Relaxed structures from a DFT study of GeH4 adsorbed on bare Co(0001)

They can include metastable forms and reference structures, such as a clean host or a free molecule. Learned potentials proposed many of the starting structures, and made any amorphous part.

A slab (Co64GeH4, net moment 114.8 μB), relaxed in r2SCAN+rVV10 with the first 32 atoms held:
69
Lattice="9.8533 0 0 -4.9267 8.5332 0 0 0 23" pbc="T T F"
Co 0 1.422 5
Co 2.463 1.422 5
Co 4.927 1.422 5
Co 7.39 1.422 5
Co -1.232 3.555 5
Co 1.232 3.555 5
Co 3.695 3.555 5
Co 6.158 3.555 5
Co -2.463 5.689 5
Co 0 5.689 5
Co 2.463 5.689 5
Co 4.927 5.689 5
Co -3.695 7.822 5
Co -1.232 7.822 5
Co 1.232 7.822 5
Co 3.695 7.822 5
Co 1.232 0.711 7.001
Co 3.695 0.711 7.001
Co 6.158 0.711 7.001
Co 8.622 0.711 7.001
Co 0 2.844 7.001
Co 2.463 2.844 7.001
Co 4.927 2.844 7.001
Co 7.39 2.844 7.001
Co -1.232 4.978 7.001
Co 1.232 4.978 7.001
Co 3.695 4.978 7.001
Co 6.158 4.978 7.001
Co -2.463 7.111 7.001
Co 0 7.111 7.001
Co 2.463 7.111 7.001
Co 4.927 7.111 7.001
Co -0.035 1.448 9.117
Co 4.892 1.446 9.067
Co 2.425 1.453 9.056
Co 7.36 1.452 9.058
Co -1.268 3.576 9.057
Co 1.2 3.576 9.059
Co 3.657 3.583 9.059
Co 6.124 3.582 9.058
Co -2.496 5.717 9.067
Co -0.036 5.713 9.059
Co 2.425 5.717 9.068
Co 4.889 5.718 9.06
Co -3.736 7.849 9.056
Co -1.268 7.85 9.06
Co 3.666 7.849 9.06
Co 1.197 7.85 9.059
Co 3.684 0.735 11
Co 6.114 0.735 11.002
Co 2.437 2.869 10.985
Co 4.895 2.863 10.972
Co 7.354 2.872 10.98
Co -1.27 5.014 11.001
Co 1.207 5.011 11.006
Co 3.655 5.006 10.975
Co 6.132 5.005 10.972
Co -2.485 7.119 11
Co -0.029 7.134 10.974
Co 2.427 7.127 11.006
Co 4.898 7.13 10.987
Co 1.247 0.709 11.063
Co 8.548 0.712 11.074
Co -0.033 2.916 11.073
H 2.413 0.037 12.008
H 7.362 0.048 12.024
H -0.048 4.282 12.017
Ge 0.001 1.429 12.82
H -0.016 1.44 14.351

A slab (Co64GeH4, net moment 115.4 μB), relaxed in r2SCAN+rVV10 with the first 32 atoms held:
69
Lattice="9.8533 0 0 -4.9267 8.5332 0 0 0 23" pbc="T T F"
Co 0 1.422 5
Co 2.463 1.422 5
Co 4.927 1.422 5
Co 7.39 1.422 5
Co -1.232 3.555 5
Co 1.232 3.555 5
Co 3.695 3.555 5
Co 6.158 3.555 5
Co -2.463 5.689 5
Co 0 5.689 5
Co 2.463 5.689 5
Co 4.927 5.689 5
Co -3.695 7.822 5
Co -1.232 7.822 5
Co 1.232 7.822 5
Co 3.695 7.822 5
Co 1.232 0.711 7.001
Co 3.695 0.711 7.001
Co 6.158 0.711 7.001
Co 8.622 0.711 7.001
Co 0 2.844 7.001
Co 2.463 2.844 7.001
Co 4.927 2.844 7.001
Co 7.39 2.844 7.001
Co -1.232 4.978 7.001
Co 1.232 4.978 7.001
Co 3.695 4.978 7.001
Co 6.158 4.978 7.001
Co -2.463 7.111 7.001
Co 0 7.111 7.001
Co 2.463 7.111 7.001
Co 4.927 7.111 7.001
Co -1.265 3.574 9.043
Co -0.034 1.437 9.059
Co 2.428 1.441 9.062
Co 4.893 1.439 9.062
Co 7.358 1.436 9.057
Co 1.2 3.576 9.059
Co 3.663 3.577 9.061
Co 6.123 3.575 9.059
Co -2.499 5.708 9.059
Co -0.029 5.707 9.057
Co 2.442 5.71 9.098
Co 4.885 5.712 9.101
Co -3.73 7.837 9.062
Co -1.264 7.84 9.061
Co 1.206 7.836 9.056
Co 3.665 7.828 9.098
Co 1.207 0.736 11.01
Co 3.667 0.725 10.978
Co 6.127 0.74 11.001
Co 8.594 0.739 10.998
Co 4.911 2.848 11.008
Co -0.024 2.856 10.962
Co 2.428 2.851 11.009
Co 7.363 2.856 10.959
Co -1.257 4.992 10.959
Co 1.191 4.986 10.998
Co 6.148 4.982 10.996
Co -2.476 7.12 11.008
Co -0.042 7.121 11.001
Co 3.67 4.956 11.109
Co 2.403 7.144 11.099
Co 4.932 7.141 11.11
H 1.211 7.832 12.044
H 3.681 3.555 12.052
H -3.703 7.832 12.053
Ge 3.637 6.429 12.874
H 3.649 6.423 14.406

A slab (Co64GeH4, net moment 115.4 μB), relaxed in r2SCAN+rVV10 with the first 32 atoms held:
69
Lattice="9.8533 0 0 -4.9267 8.5332 0 0 0 23" pbc="T T F"
Co 0 1.422 5
Co 2.463 1.422 5
Co 4.927 1.422 5
Co 7.39 1.422 5
Co -1.232 3.555 5
Co 1.232 3.555 5
Co 3.695 3.555 5
Co 6.158 3.555 5
Co -2.463 5.689 5
Co 0 5.689 5
Co 2.463 5.689 5
Co 4.927 5.689 5
Co -3.695 7.822 5
Co -1.232 7.822 5
Co 1.232 7.822 5
Co 3.695 7.822 5
Co 1.232 0.711 7.001
Co 3.695 0.711 7.001
Co 6.158 0.711 7.001
Co 8.622 0.711 7.001
Co 0 2.844 7.001
Co 2.463 2.844 7.001
Co 4.927 2.844 7.001
Co 7.39 2.844 7.001
Co -1.232 4.978 7.001
Co 1.232 4.978 7.001
Co 3.695 4.978 7.001
Co 6.158 4.978 7.001
Co -2.463 7.111 7.001
Co 0 7.111 7.001
Co 2.463 7.111 7.001
Co 4.927 7.111 7.001
Co 7.359 1.445 9.044
Co -0.028 1.444 9.058
Co 2.436 1.437 9.06
Co 4.885 1.435 9.081
Co -1.264 3.58 9.057
Co 1.202 3.578 9.063
Co 3.662 3.576 9.057
Co 6.119 3.58 9.061
Co -2.494 5.709 9.068
Co -0.032 5.714 9.062
Co 2.43 5.709 9.06
Co 4.894 5.711 9.055
Co -3.727 7.844 9.07
Co -1.26 7.844 9.11
Co 1.188 7.84 9.082
Co 3.663 7.836 9.064
Co 1.194 0.738 11.013
Co 8.596 0.728 10.97
Co 6.175 0.754 11.014
Co -0.037 2.857 10.977
Co 2.439 2.873 11.001
Co 4.914 2.865 10.997
Co 7.364 2.863 10.971
Co -1.253 4.985 11.015
Co 1.219 4.987 11.005
Co 3.656 4.986 10.96
Co 6.134 4.989 11.007
Co -2.498 7.122 11.039
Co 2.451 7.138 10.998
Co 4.897 7.131 11.006
Co 3.638 0.738 11.109
Co -0.032 7.099 11.103
H 6.096 6.398 12.004
H 2.448 1.455 12.057
H 0.002 5.7 12.054
Ge 5.003 0.08 12.851
H 4.993 0.028 14.382

A slab (Co64GeH4, net moment 102.6 μB), relaxed in rev-vdW-DF2 with the first 32 atoms held:
69
Lattice="9.8918 0 0 -4.9459 8.5665 0 0 0 23.0897" pbc="T T F"
Co 0 1.428 5.019
Co 2.473 1.428 5.019
Co 4.946 1.428 5.019
Co 7.419 1.428 5.019
Co -1.237 3.569 5.019
Co 1.237 3.569 5.019
Co 3.709 3.569 5.019
Co 6.182 3.569 5.019
Co -2.473 5.711 5.019
Co 0 5.711 5.019
Co 2.473 5.711 5.019
Co 4.946 5.711 5.019
Co -3.709 7.853 5.019
Co -1.237 7.853 5.019
Co 1.237 7.853 5.019
Co 3.709 7.853 5.019
Co 1.237 0.714 7.028
Co 3.709 0.714 7.028
Co 6.182 0.714 7.028
Co 8.656 0.714 7.028
Co 0 2.855 7.028
Co 2.473 2.855 7.028
Co 4.946 2.855 7.028
Co 7.419 2.855 7.028
Co -1.237 4.997 7.028
Co 1.237 4.997 7.028
Co 3.709 4.997 7.028
Co 6.182 4.997 7.028
Co -2.473 7.139 7.028
Co 0 7.139 7.028
Co 2.473 7.139 7.028
Co 4.946 7.139 7.028
Co 0.001 1.426 9.064
Co 2.472 1.429 9.065
Co 4.948 1.427 9.066
Co 7.42 1.426 9.066
Co -1.234 3.568 9.058
Co 1.238 3.57 9.064
Co 3.712 3.567 9.055
Co 6.185 3.567 9.064
Co -2.469 5.71 9.064
Co 0.002 5.711 9.066
Co 2.481 5.714 9.076
Co 4.941 5.714 9.072
Co 3.711 7.844 9.076
Co -3.706 7.851 9.055
Co -1.234 7.851 9.066
Co 1.239 7.851 9.058
Co 1.242 0.729 11.021
Co 3.709 0.714 11
Co 6.176 0.728 11.024
Co 8.654 0.725 11.012
Co 2.463 2.843 11.021
Co 4.957 2.843 11.021
Co 0.002 2.854 10.994
Co 7.421 2.854 10.995
Co -1.235 4.996 10.995
Co 1.226 4.992 11.012
Co 6.194 4.99 11.008
Co -2.456 7.135 11.021
Co -0.015 7.137 11.024
Co 3.715 4.959 11.07
Co 2.442 7.157 11.077
Co 4.982 7.153 11.07
H 3.713 3.599 12.034
H -3.733 7.834 12.034
H 1.254 7.843 12.039
Ge 3.718 6.421 12.843
H 3.752 6.402 14.393

A slab (Co64GeH4, net moment 104.9 μB), relaxed in vdW-DF2 with the first 32 atoms held:
69
Lattice="10.2031 0 0 -5.1016 8.8362 0 0 0 23.8165" pbc="T T F"
Co 0 1.472 5.178
Co 2.55 1.472 5.178
Co 5.102 1.472 5.178
Co 7.652 1.472 5.178
Co -1.276 3.681 5.178
Co 1.276 3.681 5.178
Co 3.826 3.681 5.178
Co 6.377 3.681 5.178
Co -2.55 5.891 5.178
Co 0 5.891 5.178
Co 2.55 5.891 5.178
Co 5.102 5.891 5.178
Co -3.826 8.1 5.178
Co -1.276 8.1 5.178
Co 1.276 8.1 5.178
Co 3.826 8.1 5.178
Co 1.276 0.736 7.25
Co 3.826 0.736 7.25
Co 6.377 0.736 7.25
Co 8.928 0.736 7.25
Co 0 2.945 7.25
Co 2.55 2.945 7.25
Co 5.102 2.945 7.25
Co 7.652 2.945 7.25
Co -1.276 5.155 7.25
Co 1.276 5.155 7.25
Co 3.826 5.155 7.25
Co 6.377 5.155 7.25
Co -2.55 7.363 7.25
Co 0 7.363 7.25
Co 2.55 7.363 7.25
Co 5.102 7.363 7.25
Co 0.008 1.467 9.349
Co -1.267 3.677 9.344
Co 1.284 3.678 9.349
Co 3.835 3.682 9.343
Co 6.384 3.674 9.349
Co -2.541 5.889 9.349
Co -3.822 8.092 9.343
Co 1.288 8.092 9.346
Co 2.554 1.471 9.353
Co 5.111 1.469 9.355
Co 7.656 1.467 9.351
Co 0.007 5.89 9.351
Co 2.57 5.894 9.379
Co 5.097 5.894 9.375
Co -1.268 8.094 9.355
Co 3.833 8.082 9.379
Co 3.831 0.733 11.335
Co 8.931 0.755 11.343
Co 0.01 2.939 11.334
Co 7.659 2.94 11.336
Co 1.261 5.142 11.343
Co 6.404 5.138 11.339
Co -1.267 5.151 11.336
Co 1.286 0.751 11.37
Co 6.376 0.753 11.372
Co 2.543 2.929 11.37
Co 5.123 2.928 11.372
Co -2.525 7.353 11.372
Co -0.015 7.356 11.372
Co 3.837 5.113 11.458
Co 2.522 7.38 11.464
Co 5.143 7.375 11.458
H 3.842 3.675 12.374
H -3.813 8.089 12.374
H 1.27 8.103 12.376
Ge 3.83 6.625 13.275
H 3.875 6.599 14.839

A slab (Co64GeH4, net moment 107.8 μB), relaxed in RPBE with the first 32 atoms held:
69
Lattice="10.0524 0 0 -5.0262 8.7056 0 0 0 23.4646" pbc="T T F"
Co 0 1.451 5.101
Co 2.513 1.451 5.101
Co 5.027 1.451 5.101
Co 7.539 1.451 5.101
Co -1.257 3.627 5.101
Co 1.257 3.627 5.101
Co 3.77 3.627 5.101
Co 6.282 3.627 5.101
Co -2.513 5.804 5.101
Co 0 5.804 5.101
Co 2.513 5.804 5.101
Co 5.026 5.804 5.101
Co -3.77 7.98 5.101
Co -1.257 7.98 5.101
Co 1.257 7.98 5.101
Co 3.77 7.98 5.101
Co 1.257 0.725 7.142
Co 3.77 0.725 7.142
Co 6.282 0.725 7.142
Co 8.796 0.725 7.142
Co 0 2.901 7.142
Co 2.513 2.901 7.142
Co 5.027 2.901 7.142
Co 7.539 2.901 7.142
Co -1.257 5.079 7.142
Co 1.257 5.079 7.142
Co 3.77 5.079 7.142
Co 6.282 5.079 7.142
Co -2.513 7.255 7.142
Co 0 7.255 7.142
Co 2.513 7.255 7.142
Co 5.027 7.255 7.142
Co -0.009 1.453 9.219
Co 2.503 1.456 9.219
Co 5.02 1.455 9.222
Co 7.531 1.453 9.22
Co -1.263 3.631 9.212
Co 1.25 3.634 9.219
Co 3.764 3.633 9.211
Co 6.275 3.63 9.219
Co -2.519 5.808 9.219
Co -0.006 5.809 9.22
Co 2.516 5.811 9.24
Co 5.01 5.813 9.238
Co -3.777 7.982 9.212
Co -1.263 7.983 9.221
Co 1.254 7.982 9.211
Co 3.764 7.973 9.24
Co 1.254 0.737 11.201
Co 3.764 0.729 11.175
Co 6.272 0.739 11.2
Co 8.789 0.738 11.192
Co 0 2.902 11.167
Co 2.502 2.897 11.201
Co 5.032 2.895 11.203
Co 7.535 2.902 11.168
Co -1.259 5.081 11.168
Co 1.242 5.078 11.192
Co 6.29 5.074 11.188
Co -2.505 7.253 11.203
Co -0.017 7.257 11.2
Co 3.769 5.045 11.272
Co 2.476 7.276 11.27
Co 5.055 7.271 11.273
H 3.778 3.655 12.218
H -3.789 7.958 12.219
H 1.275 7.969 12.217
Ge 3.753 6.538 13.06
H 3.77 6.528 14.616

The free adsorbate (GeH4), relaxed in rev-vdW-DF2:
5
GeH4
Ge 0 0 -0.001
H 1.493 0.299 -0.181
H -0.579 -0.532 -1.317
H -0.735 1.286 0.398
H -0.179 -1.053 1.1

The free adsorbate (GeH4), relaxed in vdW-DF2:
5
GeH4
Ge 0 0 0
H 1.496 0.3 -0.181
H -0.581 -0.534 -1.32
H -0.736 1.289 0.399
H -0.179 -1.056 1.102

The free adsorbate (GeH4), relaxed in RPBE:
5
GeH4
Ge 0 0 0
H 1.499 0.3 -0.182
H -0.582 -0.534 -1.322
H -0.738 1.291 0.4
H -0.179 -1.057 1.105
